Relaxed structures: amorphous SiO2/HfO2 with an oxide layer of 50% Ac and 50% Nb

Each slab has the added oxide between SiO2 below and HfO2 above. Learned potentials melted, quenched and relaxed it. DFT then relaxed only its middle, for up to 12 steps.

A slab (Ac4Hf24Nb4O112Si24), relaxed in r2SCAN:
168
Lattice="10.5 0 0 0 10.5 0 0 0 30" pbc="T T F"
O 8.393 4.509 5.176
O 8.244 7.063 5.166
O 7.973 9.884 5.251
O 0.347 5.81 5.387
O 7.394 2.097 5.518
O 5.726 4.216 5.651
O 3.001 4.612 5.68
Si 9.213 5.822 5.702
O 9.852 1.128 5.854
Si 8.248 0.815 6.027
Si 7.237 3.66 5.955
Si 8.273 8.459 6.008
O 0.649 3.451 6.098
Si 1.443 4.853 6.191
O 4.195 2.248 6.287
Si 4.308 3.884 6.374
O 9.821 8.393 6.444
Si 0.405 1.994 6.734
O 1.873 1.411 6.985
O 9.158 5.789 7.329
O 1.326 9.439 7.254
Si 3.43 1.327 7.375
O 7.431 8.527 7.423
O 3.8 10.243 7.479
O 7.784 0.582 7.581
O 7.485 3.846 7.568
O 1.698 5.361 7.721
Si 0.031 8.687 7.847
O 4.382 4.26 7.978
O 3.086 7.684 8.042
O 10.147 2.132 8.13
Si 2.68 9.255 8.102
Si 8.338 4.94 8.425
Si 7.905 9.722 8.461
Si 1.965 6.646 8.66
O 0.535 7.417 8.717
O 3.798 1.893 8.847
O 9.495 9.501 8.791
Si 3.803 3.458 9.281
O 9.488 4.227 9.364
O 7.263 5.65 9.366
O 2.383 9.642 9.625
Si 9.907 2.671 9.679
O 2.377 3.908 9.938
O 7.146 9.786 9.879
O 2.592 6.389 10.094
O 8.591 2.16 10.516
O 4.842 3.699 10.464
O 0.584 2.21 10.73
O 5.791 7.006 10.838
Si 7.035 5.965 10.93
Si 2.026 5.153 10.963
Si 2.383 9.381 11.21
O 0.518 5.543 11.359
Si 7.573 9.573 11.434
O 8.441 6.363 11.55
O 1.161 8.401 11.614
O 8.953 8.791 11.621
O 3.788 8.713 11.684
O 2.289 0.366 11.833
O 6.401 2.2 11.884
Si 5.561 3.539 11.86
Nb 10.137 7.227 11.925
Si 7.995 1.978 12.011
O 6.558 4.805 11.991
Si 5.14 7.886 12.021
Si 1.21 1.565 12.144
O 7.974 0.39 12.296
O 2.911 5.124 12.292
O 6.268 9.078 12.263
O 2.153 2.709 12.855
O 0.132 0.967 13.136
O 4.652 3.52 13.211
O 8.566 2.719 13.331
Si 3.044 3.934 13.375
O 5.005 7.142 13.419
O 10.126 7.308 13.685
Ac 9.188 10.075 14.414
O 0.424 3.697 14.768
O 3.023 4.585 14.836
O 8.531 5.109 14.934
O 7.734 7.899 14.863
Ac 4.87 9.194 14.93
Ac 5.872 5.256 14.994
Nb 9.193 3.27 15.136
O 6.738 0.211 15.298
Nb 9.029 6.864 15.646
O 2.451 8.836 15.813
O 7.145 3.215 15.898
O 0.505 6.177 15.94
O 8.996 1.481 16.041
O 10.152 8.532 16.129
O 5.15 7.279 16.173
Hf 1.645 4.434 16.373
O 2.609 2.673 16.626
Hf 7.028 1.441 16.723
Nb 1.353 7.754 16.721
O 10.195 3.624 17.075
O 2.651 6.309 17.16
O 4.554 10.398 17.186
O 8.425 6.627 17.33
O 5.207 4.881 17.391
Hf 3.499 1.49 17.844
O 5.359 2.293 17.915
Hf 4.584 6.688 17.931
O 7.083 0.259 18.601
O 0.819 8.148 18.603
O 1.666 4.417 18.735
O 6.146 7.865 18.742
O 1.535 1.524 18.868
Hf 0.08 3.155 18.907
O 3.661 8.276 19.003
Hf 5.332 9.642 19.033
Hf 5.321 3.91 19.152
O 6.878 5.17 19.563
Ac 8.407 7.433 19.577
O 3.734 0.293 19.651
O 8.815 2.341 19.712
O 9.661 4.859 19.747
O 4.097 5.496 19.725
O 3.609 2.916 19.984
Hf 2.065 8.333 20.044
Hf 7.624 0.755 20.485
Hf 2.496 4.624 20.508
Hf 8.075 4.045 20.589
Hf 2.39 1.284 20.673
O 6.379 2.743 20.651
O 9.073 10.002 20.771
O 1.736 6.577 20.947
O 6.049 9.893 20.943
O 1.406 9.998 20.917
O 1.099 2.868 21.021
O 7.375 7.049 21.869
O 9.801 8 22.038
O 9.204 4.085 22.278
O 4.05 4.54 22.363
Hf 10.475 10.071 22.437
O 4.068 1.161 22.523
O 6.681 1.159 22.472
O 9.388 1.263 22.501
O 6.579 4.606 22.482
O 4.118 8.011 22.487
O 1.296 4.633 22.706
Hf 0.627 6.63 22.689
Hf 5.558 2.887 22.859
Hf 5.664 6.421 22.889
O 1.368 0.975 23.03
Hf 0.226 2.832 22.966
O 1.39 8.578 23.236
Hf 5.465 10.1 23.202
Hf 8.239 7.842 23.56
O 6.263 8.369 23.691
Hf 8.15 4.534 23.884
O 9.543 6.266 23.896
Hf 8.018 1.221 24.037
Hf 2.844 4.636 24.008
O 8.978 9.742 23.999
Hf 3.084 7.983 24.145
Hf 2.943 1.357 24.17
O 4.191 2.957 24.399
O 6.912 2.973 24.367
O 4.269 6.249 24.408
O 7.113 6.208 24.386
O 1.815 6.392 24.45
O 9.387 2.89 24.518
O 1.713 2.966 24.571
O 3.645 9.938 24.594
O 6.402 0.278 24.777

A slab (Ac4Hf24Nb4O112Si24), relaxed in r2SCAN:
168
Lattice="10.5 0 0 0 10.5 0 0 0 30" pbc="T T F"
O 4.413 2.258 5.322
O 3.94 5.146 5.372
O 2.058 3.404 5.51
O 4.41 7.723 5.626
O 5.436 10.142 5.713
O 2.868 0.084 5.782
O 1.858 6.798 5.781
O 9.622 7.086 5.83
Si 3.628 3.621 5.855
O 0.536 1.276 6.019
O 7.02 7.79 5.987
Si 4.308 0.776 6.07
Si 3.434 6.524 6.107
O 0.703 9.109 6.2
Si 5.616 8.594 6.277
Si 0.883 2.815 6.439
O 10.113 3.799 6.351
O 7.891 5.193 6.46
Si 0.564 7.515 6.457
Si 1.424 10.497 6.519
Si 8.194 6.815 6.581
Si 8.693 3.921 7.124
O 8.135 2.381 7.172
O 3.928 3.719 7.444
O 4.317 1.161 7.662
O 3.536 6.479 7.717
O 5.439 8.671 7.893
O 1.507 2.741 7.956
O 1.609 0.13 8.141
O 0.491 7.145 8.054
O 6.822 0.281 8.19
O 8.406 7.182 8.162
Si 4.563 2.6 8.399
Si 7.302 1.797 8.456
O 6.127 2.892 8.497
O 8.848 4.271 8.685
Si 1.221 1.483 8.943
Si 6.03 9.64 9.044
Si 9.74 7.282 9.1
Si 3.76 6.124 9.239
O 10.201 1.475 9.39
O 5.258 5.771 9.629
O 3.852 3.054 9.748
O 4.731 10.24 9.871
O 7.775 1.937 9.963
O 9.674 8.648 9.966
O 2.234 1.156 10.186
Si 8.957 4.623 10.235
O 9.852 6.02 10.213
O 7.135 9.177 10.162
O 2.647 6.353 10.261
Si 9.214 1.768 10.618
O 7.512 4.948 10.78
Si 3.545 0.37 10.862
Si 8.557 9.31 10.987
O 9.569 3.329 11.094
Si 5.975 5.299 11.065
O 8.997 0.361 11.431
Si 3.877 3.118 11.404
O 5.239 4.006 11.656
O 4.202 1.556 11.767
O 3.031 9.645 11.764
O 2.58 3.796 11.99
O 5.985 6.532 12.082
O 8.538 8.419 12.32
Ac 1.582 5.942 12.502
O 0.759 10.415 12.948
Si 2.164 9.691 13.175
O 3.752 6.016 13.355
O 1.941 8.174 13.706
Nb 5.407 6.235 13.925
Si 8.266 8.335 13.943
O 3.04 0.068 14.241
O 7.289 7.083 14.317
O 0.064 3.014 14.418
O 7.829 9.771 14.497
Ac 9.858 0.664 14.624
O 5.841 4.522 14.56
O 9.558 7.788 14.812
O 1.56 5.42 14.937
O 7.792 2.054 15.306
O 4.902 7.602 15.261
Si 3.493 0.918 15.557
O 5.043 1.286 15.636
O 2.569 2.303 15.645
Nb 1.257 3.703 15.554
O 8.577 4.774 15.577
Nb 7.128 3.678 15.792
Hf 8.439 6.699 16.246
Ac 1.552 7.809 16.204
O 10.384 9.903 16.687
O 3.09 10.406 16.783
Ac 6.727 0.219 16.901
O 6.533 5.714 16.925
O 7.159 8.148 17.008
O 3.635 6.212 17.113
Nb 5.318 7.317 17.076
O 0.482 3.912 17.221
O 10.159 6.566 17.172
O 6.964 3.285 17.613
O 4.772 8.782 18.187
O 8.693 0.851 18.559
O 1.691 9.05 18.619
Hf 10.457 10.293 18.582
O 5.046 0.969 18.68
O 1.524 1.133 18.707
O 1.62 6.491 18.727
Hf 0.03 5.156 18.776
Hf 3.299 10.404 18.804
O 8.502 5.843 18.9
Hf 6.671 4.884 18.989
Hf 3.38 5.382 18.967
O 5.264 6.438 18.969
O 4.749 3.914 19.283
O 1.939 4.089 19.509
O 10.005 3.396 19.824
O 10.05 8.708 19.871
O 6.981 8.681 20.091
Hf 8.548 1.988 20.214
Hf 5.265 2.169 20.23
O 7.063 3.388 20.241
Hf 1.55 7.796 20.237
Hf 1.365 2.363 20.262
Hf 8.501 7.415 20.303
Hf 5.184 7.932 20.34
O 3.431 9.018 20.426
O 3.299 1.367 20.621
O 10.337 0.971 20.746
O 10.421 6.299 20.709
O 3.316 6.423 20.709
O 6.827 0.966 20.801
O 6.818 6.191 20.813
O 1.585 2.221 22.382
O 5.086 2.219 22.38
O 8.587 2.219 22.38
O 1.585 7.472 22.39
O 5.085 7.47 22.384
O 8.59 7.469 22.387
O 1.587 4.946 22.582
O 5.086 4.945 22.581
O 8.589 4.944 22.58
O 1.588 10.194 22.579
O 5.088 10.193 22.577
O 8.591 10.192 22.579
Hf 3.338 0.808 22.865
Hf 6.84 0.807 22.864
Hf 10.339 0.808 22.866
Hf 3.337 6.06 22.873
Hf 6.838 6.058 22.871
Hf 10.338 6.06 22.874
Hf 1.587 3.472 23.968
Hf 5.087 3.47 23.966
Hf 8.588 3.47 23.966
Hf 1.588 8.725 23.972
Hf 5.088 8.723 23.968
Hf 8.59 8.722 23.97
O 3.34 2.177 24.336
O 6.838 2.178 24.334
O 10.335 2.176 24.339
O 3.343 7.429 24.344
O 6.835 7.429 24.339
O 10.336 7.427 24.348
O 3.336 4.618 24.396
O 6.838 4.618 24.394
O 10.338 4.617 24.396
O 3.337 9.87 24.392
O 6.839 9.87 24.391
O 10.34 9.869 24.395

A slab (Ac4Hf24Nb4O112Si24), relaxed in r2SCAN:
168
Lattice="10.5 0 0 0 10.5 0 0 0 30" pbc="T T F"
O 0.461 9.756 5.226
O 0.655 1.933 5.332
O 9.621 7.134 5.421
O 3.019 0.403 5.659
O 9.746 4.379 5.725
Si 1.363 0.512 5.835
Si 9.87 8.713 5.92
O 8.379 9.39 5.91
Si 10.28 2.947 6.316
O 5.738 10.232 6.339
Si 9.252 5.818 6.369
Si 4.124 10.233 6.716
O 7.651 5.815 6.774
O 3.642 8.702 6.777
O 8.962 2.128 6.854
O 4.944 6.432 6.853
Si 7.14 9.61 6.967
O 2.16 6.698 7.316
O 0.056 8.493 7.372
O 1.25 0.537 7.452
Si 3.674 7.267 7.488
O 0.745 3.134 7.632
Si 6.43 6.566 7.567
O 6.796 8.162 7.63
O 10.139 5.967 7.725
Si 0.728 7.141 7.968
O 7.773 0.113 8.08
O 4.055 0.388 8.21
Si 8.644 1.46 8.306
Si 0.999 1.764 8.488
O 10.056 1.333 9.103
O 6.143 5.999 9.089
O 3.961 7.389 9.083
O 7.677 2.187 9.414
O 2.219 1.845 9.494
O 1.022 7.424 9.524
Si 3.249 0.577 9.615
O 2.402 9.72 9.819
Si 5.152 6.859 10.054
Si 1.529 8.572 10.542
O 5.919 8.132 10.703
O 4.08 1.033 10.94
Si 7.515 1.578 10.91
O 6.998 0.024 10.963
O 0.175 9.268 11.144
O 4.597 5.892 11.227
O 8.988 1.597 11.618
Si 6.82 9.077 11.645
O 6.565 2.477 11.833
O 2.345 7.934 11.778
O 8.281 8.412 11.946
O 6.945 5.743 12.328
Si 9.76 8.867 12.407
Si 3.492 1.221 12.468
Si 5.352 5.639 12.629
O 2.375 2.4 12.679
O 2.719 10.341 12.742
O 1.182 4.696 12.946
O 9.494 5.674 12.856
O 6.062 9.201 13.096
Si 9.249 1.271 13.165
O 0.131 7.747 13.25
O 5.058 4.235 13.361
O 9.614 10.191 13.357
Si 8.058 5.463 13.464
O 4.634 1.515 13.588
Si 1.291 3.212 13.558
Si 0.432 6.041 13.634
Nb 2.282 8.689 13.603
O 10.388 2.306 13.726
Nb 6.271 2.777 13.741
O 5.016 6.797 13.7
O 7.883 1.41 14.037
O 7.802 4.01 14.126
Si 5.323 8.28 14.222
O 2.028 6.683 14.262
O 3.876 8.855 14.624
O 7.83 6.481 14.733
O 1.254 9.577 14.78
O 1.632 3.38 15.159
O 0.108 5.603 15.218
O 6.038 2.46 15.551
O 6.196 8.394 15.573
Nb 2.068 5.778 16.072
Ac 7.1 0.201 16.161
Ac 3.645 2.324 16.258
O 3.597 4.886 16.334
Ac 9.914 3.547 16.519
Nb 7.457 7.04 16.468
O 8.512 8.557 16.793
Ac 0.378 9.41 16.904
O 2.008 7.296 17.192
O 1.813 0.944 17.337
O 9.052 1.17 17.269
O 5.156 0.725 17.357
O 8.683 5.821 17.421
O 5.966 6.295 17.381
O 1.171 4.943 17.645
O 0.093 7.788 19.028
O 3.619 2.302 19.053
O 7.071 2.399 19.096
O 0.077 2.535 19.066
Hf 1.66 6.386 19.14
O 7.16 7.768 19.117
O 7.176 10.4 19.05
O 3.55 10.164 19.169
O 0.106 10.421 19.184
Hf 1.936 0.947 19.303
Hf 5.326 0.87 19.279
Hf 8.858 1.149 19.306
Hf 5.564 6.413 19.342
Hf 8.865 6.569 19.315
O 3.638 7.154 19.317
O 7.448 5.329 20.001
O 10.289 5.379 19.999
O 5.108 4.624 20.145
O 2.146 4.717 20.289
Hf 3.607 3.456 20.687
Hf 6.947 3.546 20.658
Hf 0.291 3.618 20.675
Hf 3.583 8.791 20.659
Hf 0.116 9.029 20.734
Hf 7.161 9.063 20.69
O 5.354 9.994 20.849
O 1.874 10.028 20.941
O 8.866 10.23 20.932
O 1.861 2.262 21.125
O 8.865 2.613 21.051
O 1.764 7.5 21.079
O 5.448 7.504 21.141
O 8.88 7.64 21.142
O 5.345 2.248 21.154
O 0.112 3.464 22.806
O 3.609 3.465 22.803
O 7.111 3.466 22.804
O 0.114 8.717 22.799
O 3.612 8.715 22.801
O 7.114 8.717 22.8
O 0.111 0.937 23
O 3.611 0.938 22.996
O 7.113 0.94 22.998
O 0.109 6.188 23
O 3.612 6.189 22.999
O 7.109 6.188 22.998
Hf 1.861 2.052 23.288
Hf 5.362 2.053 23.285
Hf 8.863 2.054 23.289
Hf 1.86 7.302 23.284
Hf 5.361 7.304 23.285
Hf 8.859 7.302 23.286
Hf 0.11 4.716 24.39
Hf 3.611 4.716 24.388
Hf 7.109 4.716 24.388
Hf 0.111 9.964 24.387
Hf 3.611 9.966 24.386
Hf 7.112 9.967 24.386
O 1.862 0.612 24.813
O 5.361 0.612 24.81
O 8.861 0.613 24.815
O 1.861 3.421 24.761
O 5.36 3.42 24.758
O 8.862 3.421 24.761
O 1.861 5.862 24.811
O 5.361 5.862 24.813
O 8.857 5.862 24.814
O 1.86 8.671 24.755
O 5.363 8.672 24.756
O 8.861 8.671 24.757

A slab (Ac4Hf24Nb4O112Si24), relaxed in r2SCAN:
168
Lattice="10.5 0 0 0 10.5 0 0 0 30" pbc="T T F"
O 3.448 8.718 5.269
O 0.634 7.739 5.424
O 6.03 9.548 5.399
O 8.596 8.468 5.757
O 4.009 0.845 5.865
O 7.993 0.663 6.03
Si 2.166 7.961 5.995
Si 4.506 9.771 5.98
O 9.42 3.087 6.149
O 9.349 5.873 6.24
O 2.666 6.396 6.221
Si 7.485 9.611 6.172
O 3.148 3.468 6.333
Si 9.773 7.464 6.313
O 10.472 0.589 6.415
Si 9.185 1.55 6.708
Si 3.411 1.947 6.928
Si 2.521 4.906 6.929
Si 9.834 4.478 6.954
O 0.948 4.583 7.103
O 1.863 9.152 7.109
Si 1.078 0.036 7.47
O 2.069 1.305 7.586
O 4.611 9.432 7.578
O 7.209 9.273 7.734
O 10.144 7.732 7.89
O 4.399 2.02 8.225
O 8.902 1.745 8.309
O 3.348 5.159 8.286
O 9.188 4.302 8.443
Si 5.838 8.989 8.532
O 0.243 10.16 8.81
O 5.655 7.423 8.921
Si 10.332 8.649 9.24
Si 8.843 3.004 9.33
Si 4.164 1.929 9.812
Si 3.298 4.784 9.878
O 5.876 9.8 9.921
O 7.445 3.436 10.023
O 0.997 7.995 10.129
O 3.281 3.217 10.167
O 3.4 0.587 10.272
Si 4.943 7.046 10.331
O 9.073 8.821 10.262
O 3.539 7.863 10.423
O 9.831 2.504 10.529
O 4.655 5.475 10.47
O 5.503 1.944 10.706
O 2.001 5.302 10.68
Si 2.158 8.123 11.23
Si 6.689 2.818 11.321
O 5.88 7.676 11.499
Si 5.983 9.305 11.465
Si 8.898 9.314 11.806
Si 3.394 0.193 11.852
Si 9.398 1.796 11.927
O 2.197 9.575 11.963
O 9.794 0.195 12.091
O 7.797 1.902 12.071
O 7.38 9.787 12.055
Si 1.672 5.519 12.274
O 4.791 9.955 12.335
O 6.136 3.832 12.429
O 0.042 5.284 12.418
O 1.943 7.118 12.465
O 3.084 1.367 12.84
O 9.164 8.086 12.822
O 10.139 2.635 13.101
O 7.578 5.83 13.105
O 2.455 4.704 13.377
Si 6.649 4.614 13.758
Si 8.185 7.204 13.838
Nb 9.738 4.479 13.912
Ac 1.331 0.969 14.303
O 7.037 8.084 14.448
O 7.946 3.761 14.457
O 5.526 4.864 14.837
O 9.276 6.343 14.772
O 0.283 4.323 15.333
O 9.495 1.471 15.509
Ac 3.177 4.709 15.636
Ac 5.763 9.752 15.624
O 6.677 1.544 15.666
O 2.611 2.315 15.793
O 0.542 9.532 15.806
O 1.179 6.837 15.935
O 3.054 10.029 15.976
Nb 8.058 2.458 16.324
Nb 2.045 8.382 16.546
O 8.229 9.414 16.718
Hf 9.9 5.995 16.815
O 3.725 7.483 16.781
Hf 9.823 0.065 17.026
O 8.688 4.312 17.045
O 7.748 6.593 16.981
Hf 3.026 1.229 17.433
O 4.924 0.684 17.664
O 5.844 8.716 17.809
O 8.825 1.691 17.881
O 5.051 5.309 17.908
O 1.05 0.825 18.027
O 6.613 3.181 17.998
Nb 7.008 5.117 17.98
O 0.77 5.188 18.043
O 3.18 3.039 18.298
O 1.525 8.36 18.323
Hf 7.877 8.395 18.385
Hf 4.781 7.258 18.642
O 9.485 6.879 18.736
O 9.683 9.694 18.923
O 6.742 6.678 19.276
O 7.168 10.184 19.286
O 3.082 0.013 19.389
Ac 10.495 3.052 19.366
O 3.112 6.409 19.367
Hf 5.138 10.265 19.439
Hf 3.652 4.434 19.552
O 7.899 4.554 19.67
Hf 1.095 6.358 19.754
Hf 1.248 9.9 19.82
Hf 6.708 2.84 20.097
O 1.911 4.489 20.338
O 4.925 8.424 20.314
O 8.313 1.84 20.502
O 5.427 1.374 20.625
O 5.344 4.387 20.624
Hf 8.407 6.361 20.633
O 8.294 8.307 20.619
Hf 8.654 10.38 20.57
O 0.147 0.883 20.675
O 10.127 5.193 20.688
O 0.603 8.179 20.713
O 1.595 3.014 22.32
O 6.845 3.004 22.321
O 1.597 6.502 22.314
O 6.846 6.506 22.317
O 1.597 10.005 22.319
O 6.848 10 22.32
O 4.32 3.003 22.513
O 9.568 3.008 22.511
O 4.322 6.503 22.511
O 9.571 6.506 22.507
O 4.321 10.002 22.511
O 9.573 10.008 22.513
Hf 0.185 1.259 22.803
Hf 5.436 1.253 22.804
Hf 0.188 4.757 22.801
Hf 5.436 4.755 22.803
Hf 0.188 8.255 22.798
Hf 5.44 8.253 22.804
Hf 2.851 3.005 23.902
Hf 8.102 3.005 23.904
Hf 2.852 6.503 23.899
Hf 8.105 6.504 23.901
Hf 2.853 10.002 23.901
Hf 8.103 10.003 23.902
O 1.559 1.26 24.273
O 3.999 1.251 24.326
O 6.808 1.254 24.273
O 9.249 1.256 24.329
O 1.56 4.761 24.276
O 4.002 4.753 24.327
O 6.811 4.757 24.273
O 9.252 4.755 24.326
O 1.561 8.254 24.27
O 4.001 8.252 24.327
O 6.812 8.255 24.277
O 9.253 8.254 24.323

A slab (Ac4Hf24Nb4O112Si24), relaxed in r2SCAN:
168
Lattice="10.5 0 0 0 10.5 0 0 0 30" pbc="T T F"
O 6.463 9.793 5.328
O 0.962 0.732 5.382
O 8.982 10.395 5.389
O 3.79 0.089 5.61
O 9.45 2.54 5.63
O 8.366 7.775 5.566
O 7.145 3.904 5.709
O 9.337 5.275 5.939
Si 7.912 9.303 5.907
Si 9.97 1.032 5.989
O 4.889 5.607 6.012
O 4.597 8.189 6.056
Si 2.286 0.317 6.246
Si 5.062 9.721 6.166
O 4.737 3.018 6.252
Si 8.681 3.822 6.277
Si 5.747 4.28 6.444
Si 9.066 6.73 6.621
Si 4.341 6.861 6.917
O 0.046 7.358 6.951
O 1.889 9.407 6.957
O 2.49 1.681 7.119
O 2.732 6.909 7.262
Si 3.699 2.698 7.442
Si 1.471 7.931 7.515
O 7.829 9.237 7.541
O 9.979 0.842 7.605
O 5.452 10.163 7.705
O 8.748 3.639 7.897
O 8.011 6.479 7.88
O 3.157 4.156 7.982
O 6.177 4.528 7.995
O 5.326 6.929 8.227
O 0.675 4.201 8.621
Si 6.609 5.971 8.601
Si 6.807 9.943 8.595
O 4.516 2.015 8.661
O 7.72 0.703 9.1
Si 9.356 0.805 9.106
O 1.297 8.161 9.09
Si 9.731 3.698 9.159
Si 2.157 4.215 9.249
O 9.757 2.216 9.819
O 6.361 9.074 9.86
O 10.019 10.05 9.895
O 2.518 2.89 10.111
Si 3.909 2.061 10.184
O 9.284 4.821 10.214
O 6.761 5.981 10.19
O 2.336 5.435 10.297
Si 0.337 8.703 10.256
O 9.777 7.505 10.554
O 3.546 0.731 11.08
Si 9.568 6.048 11.216
O 4.059 8.619 11.217
O 5.081 2.493 11.278
Si 5.65 8.968 11.311
O 1.335 8.951 11.505
Si 6.763 6.226 11.81
Si 2.053 5.495 11.904
O 5.828 10.402 12.047
O 0.399 5.673 12.089
O 6.389 7.785 12.101
Si 2.745 8.458 12.138
Si 4.762 1.109 12.178
O 8.353 6.098 12.268
O 2.634 6.883 12.496
O 5.861 5.22 12.601
O 2.472 4.34 12.89
O 2.903 9.209 13.566
O 4.46 1.53 13.683
Ac 4.582 4.152 14.187
O 0.19 2.68 14.654
Ac 0.247 5.357 14.737
O 6.385 10.304 14.733
Si 2.294 9.477 15.046
O 0.79 10.178 15.065
O 8.252 4.838 15.285
O 5.72 6.654 15.405
O 3.063 0.324 15.584
Nb 5.19 0.652 15.602
Nb 1.218 1.568 15.608
O 2.738 5.521 15.6
O 9.387 7.164 15.629
O 5.865 2.477 15.679
Nb 7.542 6.531 16.01
O 2.215 8.158 15.966
O 2.647 2.826 16.1
Ac 8.065 2.852 16.631
Hf 3.973 7.069 16.564
O 4.707 8.959 16.563
O 7.523 8.333 16.939
O 0.683 4.806 17.022
O 4.556 5.031 17.026
O 0.159 1.467 17.092
Nb 2.686 4.351 17.242
O 6.154 0.58 17.405
Ac 10.041 8.842 17.36
O 7.235 5.635 17.598
Hf 6.021 9.015 18.105
O 2.49 6.166 18.324
O 4.87 7.144 18.571
O 8.963 0.258 18.717
O 3.768 0.511 18.667
O 6.671 3.252 18.66
O 1.581 3.326 18.758
O 9.431 3.389 18.822
O 4.083 3.489 18.805
Hf 5.638 5.049 18.84
O 9.911 6.832 18.839
Hf 0.303 5.03 19.078
Hf 0.175 1.492 19.235
Hf 5.439 1.566 19.184
O 1.123 10.179 19.163
O 7.378 8.276 19.533
O 6.023 10.19 19.791
Hf 3.185 6.731 20.196
Hf 2.796 0.01 20.253
O 7.117 5.302 20.259
Hf 2.827 3.364 20.433
Hf 8.079 3.427 20.372
Hf 8.527 6.948 20.362
Hf 7.991 10.318 20.405
O 6.992 1.734 20.598
O 1.763 5.22 20.553
O 1.645 1.728 20.663
O 4.406 5.239 20.696
O 3.549 8.639 20.66
O 9.583 5.076 20.821
O 9.473 1.676 20.859
O 4.206 1.765 20.874
O 9.402 8.74 20.928
O 3.058 3.43 22.509
O 8.311 3.442 22.488
O 3.061 6.928 22.502
O 8.313 6.94 22.486
O 3.058 10.441 22.502
O 8.311 10.447 22.488
O 0.336 3.441 22.701
O 5.583 3.44 22.692
O 0.339 6.943 22.693
O 5.585 6.939 22.682
O 0.336 10.443 22.698
O 5.581 10.442 22.686
Hf 4.463 1.69 22.988
Hf 9.72 1.693 22.98
Hf 4.466 5.189 22.987
Hf 9.722 5.193 22.976
Hf 4.468 8.689 22.979
Hf 9.723 8.692 22.977
Hf 1.801 3.437 24.093
Hf 7.055 3.443 24.073
Hf 1.803 6.938 24.087
Hf 7.054 6.942 24.068
Hf 1.803 10.438 24.089
Hf 7.052 10.443 24.071
O 8.342 1.696 24.445
O 8.343 5.196 24.44
O 3.095 8.684 24.45
O 8.342 8.693 24.438
O 0.651 1.69 24.517
O 3.095 1.683 24.466
O 5.903 1.692 24.507
O 0.651 5.193 24.513
O 3.094 5.187 24.461
O 5.903 5.196 24.507
O 0.652 8.69 24.514
O 5.903 8.692 24.501
